Relaxed structures: P-3m1 SnSe2(0001) on Fm-3m PoO2(111)

1 cell of SnSe2(0001) on 1 of PoO2(111), with [2-1-10] along [10-1]; the film is strained by +0.3% and +0.3% in the plane and −0.3% along its normal. The learned potential PET-MAD placed the film on the substrate, for up to three pairs of terminations. DFT then relaxed up to 6 Å on each side of the interface, with the rest of the substrate held and the rest of the film rigid, and the same atoms of each slab alone.

The interface (12 O, 6 Po, 8 Se and 4 Sn atoms), relaxed in r2SCAN+rVV10:
30
Lattice="3.8459 0 0 -1.9229 3.3306 0 0 0 56" pbc="T T F"
O 3.729 0.058 7.221
Po 2.076 1.027 7.988
O -0.147 2.298 8.815
O 1.988 1.062 10.249
Po -0.131 2.32 11.103
O -1.884 3.295 11.887
O 0 2.22 13.504
Po 0 0 14.289
O 1.923 1.11 15.074
O 0 0 16.645
Po 1.923 1.11 17.43
O 0 2.22 18.215
O 1.872 1.144 19.821
Po 0.096 2.167 20.607
O 3.779 0.043 21.438
O 0.104 2.163 22.878
Po 3.674 0.103 23.712
O 2.002 1.069 24.481
Se -1.767 3.25 27.109
Sn 2.082 1.028 28.669
Se 0.159 2.139 30.236
Se -1.778 3.264 33.301
Sn 2.068 1.043 34.872
Se 0.145 2.153 36.443
Se -1.778 3.264 39.504
Sn 2.068 1.043 41.075
Se 0.145 2.153 42.646
Se -1.773 3.267 45.673
Sn 2.075 1.046 47.243
Se 0.152 2.159 48.807

The strained slab of P-3m1 SnSe2(0001) alone (8 Se and 4 Sn atoms), relaxed in r2SCAN+rVV10:
12
Lattice="3.8459 0 0 -1.9229 3.3306 0 0 0 35.84" pbc="T T F"
Se -1.777 3.271 7.087
Sn 2.07 1.051 8.65
Se 0.146 2.16 10.221
Se -1.78 3.274 13.247
Sn 2.066 1.053 14.818
Se 0.143 2.163 16.389
Se -1.78 3.274 19.45
Sn 2.066 1.053 21.021
Se 0.143 2.163 22.592
Se -1.775 3.276 25.619
Sn 2.074 1.056 27.189
Se 0.15 2.169 28.753
